Relaxed crystal structures

Pd6SnPo2 (I4mm), relaxed in r2SCAN:
{"group": "I4mm", "cell": {"a": 4.104, "c": 21.073}, "sites": [["Pd", "2a", 0, 0, 0], ["Pd", "2a", 0, 0, 0.3096], ["Pd", "4b", 0, 0.5, 0.0905], ["Pd", "4b", 0, 0.5, 0.4096], ["Sn", "2a", 0, 0, 0.4992], ["Po", "2a", 0, 0, 0.1773], ["Po", "2a", 0, 0, 0.8148]]}

PdPo (P63/mmc), relaxed in r2SCAN:
{"group": "P6_3/mmc", "cell": {"a": 4.343, "c": 5.75}, "sites": [["Pd", "2a", 0, 0, 0], ["Po", "2c", "1/3", "2/3", 0.25]]}

Pd3Po2 (R32), relaxed in r2SCAN:
{"group": "R32", "cell": {"a": 7.003, "c": 8.142}, "sites": [["Pd", "9e", 0.2398, 0, 0.5], ["Po", "6c", 0, 0, 0.2297]]}

Pd2Sn (P63/mmc), relaxed in PBE:
{"group": "P6_3/mmc", "cell": {"a": 4.568, "c": 5.725}, "sites": [["Pd", "2a", 0, 0, 0], ["Pd", "2d", "1/3", "2/3", 0.75], ["Sn", "2c", "1/3", "2/3", 0.25]]}

Pd2SnPo (P-6m2), relaxed in PBE:
{"group": "P-6m2", "cell": {"a": 4.207, "c": 5.871}, "sites": [["Pd", "2g", 0, 0, 0.2375], ["Sn", "1c", "1/3", "2/3", 0], ["Po", "1f", "2/3", "1/3", 0.5]]}

PdSn (Pm-3m), relaxed in PBE:
{"group": "Pm-3m", "cell": {"a": 3.37}, "sites": [["Pd", "1a", 0, 0, 0], ["Sn", "1b", 0.5, 0.5, 0.5]]}

Pd3SnPo (P-6m2), relaxed in r2SCAN:
{"group": "P-6m2", "cell": {"a": 4.458, "c": 5.84}, "sites": [["Pd", "2g", 0, 0, 0.2471], ["Pd", "1e", "2/3", "1/3", 0], ["Sn", "1c", "1/3", "2/3", 0], ["Po", "1f", "2/3", "1/3", 0.5]]}

PdPo2 (P-3m1), relaxed in PBE:
{"group": "P-3m1", "cell": {"a": 4.232, "c": 5.44}, "sites": [["Pd", "1a", 0, 0, 0], ["Po", "2d", "1/3", "2/3", 0.2608]]}

Pd2SnPo (P-6m2), relaxed in r2SCAN:
{"group": "P-6m2", "cell": {"a": 4.158, "c": 5.867}, "sites": [["Pd", "2g", 0, 0, 0.2354], ["Sn", "1c", "1/3", "2/3", 0], ["Po", "1f", "2/3", "1/3", 0.5]]}
